Relaxed crystal structures

Bi7Ta3O18 (P1), relaxed in r2SCAN:
{"group": "P1", "cell": {"a": 6.655, "b": 7.613, "c": 16.687, "alpha": 103.15, "beta": 94.23, "gamma": 90.06}, "sites": [["Bi", "1a", 0, 0, 0], ["Bi", "1a", 0.0025, 0.4811, 0.9764], ["Bi", "1a", 0.132, 0.0336, 0.5845], ["Bi", "1a", 0.1297, 0.5413, 0.6197], ["Bi", "1a", 0.2998, 0.9045, 0.7992], ["Bi", "1a", 0.3573, 0.3889, 0.7959], ["Bi", "1a", 0.4681, 0.7556, 0.016], ["Bi", "1a", 0.4751, 0.2534, 0.0173], ["Bi", "1a", 0.6162, 0.8046, 0.616], ["Bi", "1a", 0.6292, 0.2927, 0.5884], ["Bi", "1a", 0.669, 0.0984, 0.2009], ["Bi", "1a", 0.7206, 0.5939, 0.1897], ["Bi", "1a", 0.9013, 0.7033, 0.4116], ["Bi", "1a", 0.9587, 0.2159, 0.4048], ["Ta", "1a", 0.1915, 0.8427, 0.188], ["Ta", "1a", 0.1952, 0.341, 0.1902], ["Ta", "1a", 0.418, 0.4611, 0.4167], ["Ta", "1a", 0.4237, 0.9566, 0.4119], ["Ta", "1a", 0.828, 0.6462, 0.7936], ["Ta", "1a", 0.8334, 0.1417, 0.7908], ["O", "1a", 0.1228, 0.579, 0.7598], ["O", "1a", 0.1276, 0.1781, 0.7781], ["O", "1a", 0.1179, 0.505, 0.434], ["O", "1a", 0.1239, 0.9272, 0.4443], ["O", "1a", 0.1348, 0.5978, 0.2007], ["O", "1a", 0.1625, 0.3143, 0.0606], ["O", "1a", 0.1655, 0.739, 0.0616], ["O", "1a", 0.2421, 0.0777, 0.1605], ["O", "1a", 0.2882, 0.8222, 0.6656], ["O", "1a", 0.303, 0.9275, 0.2993], ["O", "1a", 0.3086, 0.9812, 0.9652], ["O", "1a", 0.3179, 0.3677, 0.2978], ["O", "1a", 0.316, 0.4717, 0.9347], ["O", "1a", 0.333, 0.3243, 0.6473], ["O", "1a", 0.3575, 0.2192, 0.4375], ["O", "1a", 0.4568, 0.9779, 0.5372], ["O", "1a", 0.4601, 0.563, 0.5369], ["O", "1a", 0.4711, 0.6983, 0.3952], ["O", "1a", 0.4912, 0.3664, 0.156], ["O", "1a", 0.4913, 0.7872, 0.1577], ["O", "1a", 0.5472, 0.1005, 0.8026], ["O", "1a", 0.553, 0.7032, 0.8035], ["O", "1a", 0.6449, 0.0378, 0.0725], ["O", "1a", 0.6947, 0.0068, 0.4012], ["O", "1a", 0.6992, 0.4034, 0.4058], ["O", "1a", 0.7378, 0.5294, 0.0644], ["O", "1a", 0.7766, 0.5397, 0.6687], ["O", "1a", 0.7744, 0.1382, 0.6723], ["O", "1a", 0.798, 0.41, 0.8208], ["O", "1a", 0.8812, 0.7813, 0.5385], ["O", "1a", 0.8872, 0.8817, 0.764], ["O", "1a", 0.9038, 0.1604, 0.912], ["O", "1a", 0.9113, 0.8939, 0.197], ["O", "1a", 0.9153, 0.2987, 0.2016], ["O", "1a", 0.9311, 0.7474, 0.9066], ["O", "1a", 0.9693, 0.2572, 0.533]]}

Ba2CaMoO6 (Fm-3m), no spin, relaxed in r2SCAN:
{"group": "Fm-3m", "cell": {"a": 8.391}, "sites": [["Ba", "8c", 0.25, 0.25, 0.25], ["Ca", "4b", 0.5, 0.5, 0.5], ["Mo", "4a", 0, 0, 0], ["O", "24e", 0.2288, 0, 0]]}

Ba2CaWO6 (Fm-3m), no spin, relaxed in r2SCAN:
{"group": "Fm-3m", "cell": {"a": 8.405}, "sites": [["Ba", "8c", 0.25, 0.25, 0.25], ["Ca", "4b", 0.5, 0.5, 0.5], ["W", "4a", 0, 0, 0], ["O", "24e", 0.2289, 0, 0]]}
